Relaxed point defects in Cu2ZnSnTe2Se2 (C2)

Each is one defect in a periodic cell, named by the atoms that it adds and removes. Nearby atoms may have rearranged, and its site needn't be the most stable one. Unless it was free, the lattice is the bulk crystal's, which may come from another functional.

One interstitial Li atom (Cu12LiSe12Sn6Te12Zn6, charge -1), relaxed in r2SCAN+rVV10:
49
Lattice="-3.9505 8.8227 -5.2636 3.9505 8.8227 5.2636 5.2267 0 -10.509" pbc="T T T"
Se 1.999 7.221 -13.906
Se 3.85 9.835 -12.184
Cu 2.713 5.944 -12.004
Cu 2.498 11.775 -11.924
Te 0.544 10.386 -10.997
Te 3.165 7.446 -9.995
Te 3.104 13.274 -9.969
Cu 1.223 8.836 -9.078
Se -0.541 7.273 -8.565
Se 6.08 4.383 -8.54
Se 6.027 10.279 -8.529
Sn 3.914 5.761 -7.924
Sn 3.905 11.625 -7.89
Sn 3.966 17.556 -7.903
Se 1.805 4.366 -7.183
Se 1.843 10.223 -7.208
Cu 6.643 8.843 -6.699
Cu 0.128 11.833 -6.69
Cu 0.034 5.912 -6.621
Te 4.724 7.41 -5.824
Te -1.775 10.366 -5.797
Te 4.744 13.334 -5.836
Zn 2.623 14.91 -5.375
Zn 2.463 3.085 -5.191
Zn 2.724 9 -5.221
Te 7.239 10.385 -4.763
Te 0.573 7.484 -4.697
Te 0.651 13.341 -4.704
Cu 5.162 5.906 -3.813
Cu -1.429 8.797 -3.805
Cu 5.387 11.809 -3.836
Se 3.543 10.344 -3.366
Se 3.37 4.377 -3.293
Li 3.214 13.124 -3.278
Sn 1.325 5.818 -2.611
Sn 0.932 11.173 -2.649
Sn 1.325 17.526 -2.609
Se 5.803 7.362 -2.012
Se -0.734 4.391 -1.947
Cu 4.05 8.933 -1.51
Te 2.012 13.205 -0.664
Te 2.146 7.481 -0.552
Zn -0.01 14.74 -0.073
Zn 0.128 3.114 -0.004
Zn 0.064 8.947 0.046
Te 4.387 10.351 0.593
Cu 2.644 5.912 1.424
Cu 2.53 11.874 1.447
Se 3.184 7.303 3.297

One interstitial Li atom (Cu32LiSe32Sn16Te32Zn16, charge +1), relaxed in r2SCAN+rVV10:
129
Lattice="15.741 0 -5.2363 5.2267 11.7637 -10.509 -5.2267 11.7637 10.509" pbc="T T T"
Sn 19.659 11.644 -13.144
Se 17.578 10.251 -12.444
Cu 15.798 11.771 -11.928
Te 13.864 10.347 -11.05
Zn 18.35 8.949 -10.49
Zn 11.777 11.854 -10.469
Zn 18.352 14.821 -10.515
Te 16.255 7.441 -9.961
Te 9.677 10.362 -9.953
Te 16.258 13.323 -9.945
Cu 14.347 8.849 -9.037
Cu 7.772 11.775 -9.032
Cu 14.344 14.716 -9.004
Se 12.572 7.291 -8.559
Se 5.997 10.225 -8.55
Se 12.569 13.161 -8.535
Sn 17.055 5.783 -7.887
Sn 10.492 8.699 -7.888
Sn 17.054 11.638 -7.888
Sn 10.487 14.58 -7.892
Sn 17.055 17.508 -7.889
Se 14.986 4.364 -7.198
Se 8.393 7.311 -7.196
Se 14.969 10.255 -7.185
Se 8.402 13.191 -7.192
Se 14.973 16.129 -7.16
Cu 13.25 5.939 -6.709
Cu 6.611 8.838 -6.694
Cu 13.183 11.774 -6.678
Cu 6.614 14.71 -6.698
Cu 13.179 17.645 -6.678
Te 11.283 4.482 -5.86
Te 4.688 7.412 -5.797
Te 11.26 10.343 -5.783
Te 4.69 13.284 -5.799
Te 11.26 16.217 -5.78
Zn 15.733 3.06 -5.238
Zn 9.184 6.05 -5.25
Zn 9.184 11.885 -5.248
Zn 9.184 17.754 -5.25
Te 13.632 1.549 -4.707
Te 13.653 7.449 -4.696
Te 7.081 10.383 -4.711
Te 13.652 13.322 -4.694
Te 7.082 16.257 -4.713
Te 13.657 19.186 -4.694
Te 7.063 4.513 -4.638
Cu 11.7 2.957 -3.817
Cu 5.099 5.942 -3.765
Cu 11.732 8.843 -3.777
Cu 5.162 11.782 -3.792
Cu 11.732 14.717 -3.773
Cu 5.167 17.654 -3.792
Cu 11.74 20.582 -3.77
Se 9.893 1.409 -3.285
Se 3.377 4.336 -3.284
Se 9.967 7.281 -3.282
Se 3.396 10.227 -3.293
Se 9.963 13.162 -3.285
Se 3.393 16.1 -3.319
Se 9.964 19.037 -3.287
Sn 14.438 5.752 -2.647
Sn 7.875 8.701 -2.65
Sn 7.882 14.58 -2.647
Sn 7.884 20.451 -2.64
Sn 7.785 2.815 -2.504
Se 12.343 4.36 -1.959
Se 5.791 19.076 -1.951
Se 5.722 1.392 -1.904
Se 5.79 7.321 -1.924
Se 12.367 10.252 -1.93
Se 5.796 13.19 -1.942
Se 12.361 16.129 -1.925
Cu 4.003 14.71 -1.465
Cu 3.964 2.948 -1.419
Cu 10.573 5.887 -1.431
Cu 3.997 8.842 -1.432
Cu 10.573 11.764 -1.439
Cu 10.573 17.649 -1.431
Cu 4.003 20.586 -1.437
Te 2.084 13.289 -0.552
Te 2.055 1.508 -0.528
Te 8.657 4.485 -0.481
Te 2.084 7.404 -0.533
Te 8.662 10.324 -0.539
Te 8.648 16.22 -0.537
Te 2.083 19.153 -0.545
Zn 6.554 6.01 0.026
Zn 0.014 8.95 -0.006
Zn 6.59 11.857 -0.024
Zn 0.014 14.821 0.019
Zn 6.584 17.77 -0.017
Zn 0.007 20.695 0.001
Te 11.058 13.307 0.543
Te 4.454 16.288 0.499
Te 4.466 4.497 0.553
Te 11.034 7.426 0.557
Te 4.481 10.385 0.557
Cu 2.546 11.774 1.447
Cu 2.546 5.894 1.469
Cu 9.118 8.828 1.474
Cu 9.151 14.717 1.457
Cu 2.545 17.66 1.469
Se 7.414 13.125 1.943
Se 0.778 4.336 1.955
Se 7.349 7.281 1.981
Se 0.787 10.223 1.967
Se 0.795 16.096 1.99
Sn 5.354 14.581 2.474
Sn 5.259 8.686 2.609
Sn -1.291 11.643 2.606
Sn 11.83 11.64 2.621
Sn -1.295 17.516 2.619
Se 3.175 7.304 3.318
Se 9.754 10.235 3.32
Se 3.245 13.191 3.307
Cu 1.379 8.811 3.81
Cu 7.972 11.754 3.823
Cu 1.426 14.707 3.852
Te -0.54 7.386 4.71
Te 6.061 10.308 4.717
Te -0.516 13.276 4.72
Zn -2.607 8.932 5.246
Zn -2.594 14.821 5.248
Zn 3.956 11.736 5.259
Li 3.95 14.646 5.26
Te 1.828 10.349 5.808
Cu -0.078 11.767 6.725
Se -1.838 10.208 7.218

One interstitial Li atom (Cu32LiSe32Sn16Te32Zn16, atomic moments summing to 0.7 μB), relaxed in r2SCAN+rVV10:
129
Lattice="15.741 0 -5.2363 5.2267 11.7637 -10.509 -5.2267 11.7637 10.509" pbc="T T T"
Sn 19.66 11.635 -13.124
Se 17.571 10.261 -12.433
Cu 15.8 11.827 -11.982
Te 13.878 10.39 -11.064
Zn 11.759 11.844 -10.455
Te 16.252 7.452 -9.958
Te 16.253 13.326 -9.957
Te 9.673 10.345 -9.949
Cu 14.347 8.88 -9.056
Cu 7.77 11.765 -9.032
Cu 14.337 14.732 -9.044
Se 12.58 7.316 -8.561
Se 5.99 10.221 -8.546
Se 12.564 13.175 -8.539
Sn 10.477 8.696 -7.889
Sn 10.479 14.587 -7.89
Sn 17.043 17.504 -7.872
Se 14.976 4.388 -7.2
Se 8.355 7.321 -7.234
Se 14.971 10.271 -7.189
Se 8.397 13.186 -7.192
Se 14.954 16.125 -7.177
Cu 13.221 5.943 -6.711
Cu 6.58 8.837 -6.682
Cu 13.176 11.779 -6.684
Cu 6.621 14.718 -6.692
Cu 13.173 17.653 -6.682
Te 11.291 4.497 -5.831
Te 4.678 7.391 -5.779
Te 11.258 10.343 -5.783
Te 4.698 13.291 -5.797
Te 11.251 16.227 -5.783
Zn 9.167 6.062 -5.351
Zn 2.619 8.946 -5.264
Zn 15.739 3.097 -5.247
Zn 9.188 11.887 -5.248
Zn 2.618 14.811 -5.239
Zn 9.182 17.778 -5.248
Zn 15.735 20.698 -5.24
Te 13.708 1.507 -4.746
Te 7.147 4.479 -4.664
Te 13.661 7.455 -4.705
Te 7.089 10.378 -4.707
Te 13.645 13.317 -4.694
Te 7.089 16.264 -4.709
Te 13.639 19.195 -4.693
Cu 11.898 2.968 -3.825
Cu 5.195 5.872 -3.788
Cu 11.737 8.835 -3.781
Cu 5.167 11.778 -3.791
Cu 11.729 14.724 -3.776
Cu 5.172 17.666 -3.789
Cu 11.731 20.611 -3.775
Se 10.043 1.476 -3.33
Se 3.391 4.348 -3.292
Li 9.844 4.376 -3.28
Se 9.961 7.268 -3.3
Se 3.391 10.231 -3.295
Se 9.957 13.172 -3.286
Se 3.398 16.115 -3.296
Se 9.954 19.062 -3.285
Sn 1.32 5.785 -2.656
Sn 7.681 2.577 -2.554
Sn 7.859 8.689 -2.634
Sn 1.317 11.657 -2.649
Sn 7.875 14.586 -2.637
Sn 7.873 20.485 -2.639
Se 12.38 4.388 -1.928
Se 5.772 7.305 -1.938
Se 12.351 10.258 -1.936
Se 5.787 13.195 -1.944
Se 12.353 16.142 -1.93
Se 5.789 19.083 -1.942
Se 5.506 1.269 -1.835
Cu 3.898 2.97 -1.407
Cu 10.59 5.923 -1.371
Cu 3.998 8.839 -1.439
Cu 10.564 11.777 -1.433
Cu 4.005 14.718 -1.439
Cu 10.567 17.666 -1.434
Cu 3.989 20.581 -1.44
Te 8.625 4.447 -0.563
Te 2.015 1.509 -0.514
Te 2.079 7.411 -0.539
Te 8.647 10.342 -0.54
Te 2.082 13.291 -0.543
Te 8.647 16.237 -0.538
Te 2.068 19.155 -0.546
Zn 6.578 5.998 -0.003
Zn 13.113 8.934 -0.004
Zn 0.016 8.969 -0.01
Zn 6.571 11.883 -0.005
Zn 0.003 14.825 0.004
Zn 6.576 17.778 -0.001
Te 4.476 10.38 0.547
Te 4.48 16.268 0.543
Te 4.468 4.503 0.553
Te 11.024 7.447 0.589
Te 11.036 13.318 0.556
Cu 2.532 17.636 1.445
Cu 2.553 5.91 1.473
Cu 9.084 8.84 1.473
Cu 2.556 11.782 1.463
Cu 9.122 14.73 1.466
Se 0.784 4.352 1.965
Se 7.334 7.274 1.967
Se 0.782 10.236 1.966
Se 7.356 13.17 1.954
Se 0.771 16.093 1.978
Sn -1.27 5.798 2.606
Sn 5.26 8.699 2.623
Sn 11.815 11.646 2.628
Sn -1.298 11.653 2.615
Sn 5.256 14.563 2.598
Sn -1.299 17.53 2.615
Se 3.162 7.322 3.324
Se 9.74 10.238 3.316
Se 3.169 13.191 3.317
Cu 1.398 8.865 3.836
Cu 7.942 11.744 3.783
Cu 1.403 14.724 3.849
Te -0.525 7.425 4.724
Te 6.029 10.344 4.722
Te -0.532 13.288 4.729
Zn -2.61 14.831 5.249
Zn 3.996 11.922 5.273
Te 1.875 10.418 5.813
Cu -0.115 11.73 6.71
Se -1.88 10.184 7.21
